Relaxed point defects in GeS2 (I-42d)

Each is one defect in a periodic cell, named by the atoms that it adds and removes. Nearby atoms may have rearranged, and its site needn't be the most stable one. Unless it was free, the lattice is the bulk crystal's, which may come from another functional.

One interstitial Cl atom (ClGe16S32, charge -1), relaxed in r2SCAN:
49
Lattice="-11.3525 0 0 0 -11.3525 0 -5.6762 -5.6762 9.018" pbc="T T T"
Ge -0.173 -5.676 0.017
Ge -11.212 -11.42 0.154
S -4.598 -4.293 0.815
S -7.118 -7.15 0.927
S -4.344 -9.871 1.04
S -1.358 -7.307 0.986
S -9.948 -9.916 1.207
S -10.153 -4.375 1.175
S -6.904 -1.355 1.168
S -1.2 -1.392 1.286
Cl -2.044 -4.305 1.952
Ge -5.713 -8.443 2.084
Ge -11.35 -8.524 2.24
Ge -5.654 -2.906 2.187
Ge -11.471 -3.053 2.422
S -9.707 -13.024 3.17
S -7.102 -9.749 3.247
S -4.286 -7.108 3.163
S -4.127 -13.03 3.273
S -12.817 -9.786 3.368
S -9.971 -7.163 3.371
S -6.967 -4.215 3.405
Ge -8.515 -8.486 4.428
Ge -2.938 -8.43 4.372
S -12.064 -3.662 4.526
Ge -8.406 -2.864 4.46
Ge -14.134 -14.184 4.653
S -9.83 -9.942 5.475
S -4.373 -9.715 5.489
S -12.956 -7.057 5.509
S -7.179 -12.777 5.636
S -7.128 -7.19 5.602
S -13.122 -12.469 5.68
S -9.594 -4.29 5.741
S -4.147 -4.243 5.721
Ge -8.57 -11.359 6.649
Ge -14.501 -11.122 6.71
Ge -8.322 -5.751 6.809
Ge -14.184 -5.698 6.774
S -10.118 -12.605 7.68
S -12.697 -15.776 7.848
S -15.766 -12.554 7.819
S -7.154 -10.054 7.754
S -13.04 -9.883 7.853
S -9.817 -7.02 7.896
S -6.916 -15.829 7.952
S -15.491 -7.027 7.992
Ge -11.629 -11.326 8.768
Ge -11.258 -5.705 8.98

One interstitial Cl atom (ClGe16S32, charge +1), loosely relaxed in r2SCAN:
49
Lattice="-11.3525 0 0 0 -11.3525 0 -5.6762 -5.6762 9.018" pbc="T T T"
Ge -5.715 -5.752 0.134
S -1.541 -7.1 0.821
S -4.098 -9.868 0.9
Cl -10.448 -9.84 0.904
S -10.211 -4.291 1.005
S -1.452 -1.417 1.04
S -6.875 -1.321 1.131
S -4.392 -4.279 1.169
S -6.856 -7.265 1.325
Ge -11.701 -8.267 2.218
Ge -11.477 -2.867 2.158
Ge -5.293 -8.555 2.273
Ge -5.664 -2.811 2.268
S -8.111 -9.969 2.926
S -10.05 -12.881 3.207
S -10.219 -7.061 3.251
S -12.838 -4.159 3.342
S -7.155 -4.083 3.334
S -4.26 -12.889 3.449
S -12.779 -9.794 3.364
S -3.982 -7.133 3.38
S -6.238 -9.978 3.731
Ge -9.007 -8.563 4.41
Ge -8.637 -2.795 4.388
Ge -14.194 -14.202 4.536
Ge -14.08 -8.46 4.628
S -7.434 -7.248 5.314
S -7.431 -12.655 5.524
S -9.923 -4.253 5.5
S -12.876 -12.792 5.661
S -4.034 -9.866 5.749
S -4.103 -4.314 5.665
S -10.204 -9.819 5.813
S -12.774 -7.109 5.81
Ge -8.612 -5.755 6.5
Ge -8.757 -11.276 6.689
Ge -14.177 -11.409 6.826
Ge -14.111 -5.644 6.83
S -7.059 -15.847 7.522
S -7.232 -9.994 7.718
S -15.758 -12.672 7.766
S -9.936 -6.972 7.802
S -10.025 -12.654 7.882
S -12.742 -15.666 7.962
S -15.491 -7.013 7.993
S -12.891 -10.146 8.127
Ge -5.869 -5.895 8.726
Ge -5.831 -11.317 8.817
Ge -11.228 -16.955 9.001

One interstitial Cl atom (ClGe16S32, charge +3), relaxed in r2SCAN:
49
Lattice="-11.3525 0 0 0 -11.3525 0 -5.6762 -5.6762 9.018" pbc="T T T"
Ge -5.328 -0.122 0.157
S -8.169 -9.909 1.039
S -4.029 -9.92 1.123
S -6.777 -7.019 1.054
S -1.579 -6.955 1.101
S -10.184 -4.28 1.137
S -4.229 -4.258 1.127
S -1.573 -1.655 1.091
S -6.765 -1.47 1.157
Cl -10.951 -10.04 1.295
Ge -5.361 -8.378 2.065
Ge -11.472 -2.903 2.302
Ge -5.566 -2.947 2.325
Ge -11.77 -8.171 2.474
S -7.057 -9.866 2.844
S -9.856 -7.207 3.011
S -10.018 -12.902 3.31
S -7.138 -4.197 3.291
S -4.281 -12.928 3.517
S -4.285 -7.127 3.524
S -12.83 -4.159 3.544
S -12.832 -9.62 3.729
Ge -8.636 -8.563 4.284
Ge -8.555 -2.862 4.387
Ge -14.178 -14.141 4.662
Ge -14.334 -8.404 4.814
S -9.829 -10.049 5.351
S -7.25 -7.215 5.36
S -7.216 -12.832 5.516
S -9.888 -4.311 5.486
S -12.913 -12.684 5.756
S -4.277 -9.87 5.835
S -12.948 -6.975 5.873
S -4.165 -4.129 5.907
Ge -8.585 -5.786 6.483
Ge -8.499 -11.387 6.607
Ge -14.256 -11.31 6.897
Ge -14.284 -5.596 6.953
S -7.096 -15.921 7.607
S -9.988 -12.596 7.714
S -9.922 -7.067 7.74
S -7.178 -10.031 7.765
S -15.697 -12.651 7.97
S -12.825 -9.957 7.966
S -12.646 -15.654 8.312
S -15.454 -6.933 8.291
Ge -6.045 -6.041 8.839
Ge -11.249 -11.21 8.921
Ge -5.809 -11.309 8.976

One interstitial Cl atom (ClGe16S32, atomic moments summing to 0.7 μB), loosely relaxed in r2SCAN:
49
Lattice="-11.3525 0 0 0 -11.3525 0 -5.6762 -5.6762 9.018" pbc="T T T"
Ge -5.712 -5.728 0.103
Cl -10.236 -10.315 0.727
S -4.172 -9.879 0.88
S -1.501 -6.907 0.99
S -10.155 -4.251 1.011
S -1.469 -1.52 1.01
S -4.415 -4.256 1.173
S -6.926 -1.337 1.163
S -6.874 -7.228 1.286
Ge -5.326 -8.53 2.248
Ge -11.412 -8.173 2.154
Ge -11.469 -2.884 2.167
Ge -5.69 -2.808 2.294
S -8.219 -9.773 2.938
S -12.662 -9.737 3.234
S -10.078 -12.874 3.25
S -3.974 -7.165 3.352
S -12.833 -4.177 3.36
S -7.18 -4.078 3.369
S -4.257 -12.9 3.457
S -10.33 -6.842 3.612
S -6.33 -9.918 3.698
Ge -8.64 -14.111 4.424
Ge -13.999 -8.534 4.509
Ge -9.044 -8.398 4.501
Ge -14.196 -2.879 4.55
S -7.412 -7.194 5.432
S -7.408 -12.612 5.513
S -3.989 -9.964 5.605
S -4.136 -4.335 5.639
S -9.919 -4.155 5.61
S -12.865 -12.855 5.698
S -12.8 -7.14 5.767
S -10.164 -9.796 5.857
Ge -8.614 -5.689 6.572
Ge -8.703 -11.229 6.714
Ge -14.178 -11.439 6.804
Ge -14.206 -5.765 6.782
S -7.069 -15.859 7.644
S -15.677 -7.236 7.631
S -7.137 -9.954 7.672
S -15.733 -12.678 7.821
S -9.978 -6.951 7.803
S -9.967 -12.621 7.907
S -12.871 -15.76 7.959
S -12.887 -10.138 8.073
Ge -5.847 -6.036 8.674
Ge -5.806 -11.288 8.854
Ge -11.307 -16.974 8.997

One interstitial Cl atom (ClGe16S32, charge +2, atomic moments summing to 0.7 μB), loosely relaxed in r2SCAN:
49
Lattice="-11.3525 0 0 0 -11.3525 0 -5.6762 -5.6762 9.018" pbc="T T T"
Ge -5.748 -5.714 0.059
S -1.526 -7.082 0.871
S -4.122 -9.912 0.978
Cl -10.416 -9.824 0.979
S -10.192 -4.284 1.003
S -4.41 -4.297 1.131
S -6.895 -1.351 1.098
S -1.449 -1.428 1.062
S -6.905 -7.237 1.263
Ge -5.288 -8.427 2.189
Ge -11.674 -8.28 2.235
Ge -11.472 -2.887 2.17
Ge -5.678 -2.835 2.246
S -8.085 -10.093 3.105
S -10.06 -12.901 3.243
S -10.161 -7.056 3.241
S -12.836 -4.181 3.348
S -7.157 -4.106 3.323
S -4.25 -12.918 3.397
S -12.805 -9.764 3.39
S -4.026 -7.071 3.388
S -6.143 -10.096 3.533
Ge -8.623 -2.814 4.391
Ge -8.974 -8.482 4.473
Ge -2.846 -2.863 4.52
Ge -14.123 -8.431 4.624
S -7.385 -7.216 5.361
S -9.907 -4.27 5.511
S -12.91 -12.757 5.62
S -7.397 -12.713 5.558
S -10.164 -9.886 5.726
S -4.114 -9.817 5.747
S -4.123 -4.293 5.675
S -12.801 -7.098 5.804
Ge -8.59 -5.721 6.549
Ge -8.718 -11.319 6.703
Ge -14.234 -11.402 6.782
Ge -14.121 -5.615 6.827
S -7.058 -15.814 7.596
S -7.239 -10.002 7.734
S -15.768 -12.677 7.768
S -9.913 -6.982 7.811
S -10.056 -12.663 7.859
S -12.73 -15.647 7.955
S -12.911 -10.113 8.037
S -15.472 -6.98 8.03
Ge -5.821 -11.316 8.839
Ge -5.869 -5.901 8.762
Ge -11.256 -16.981 8.975
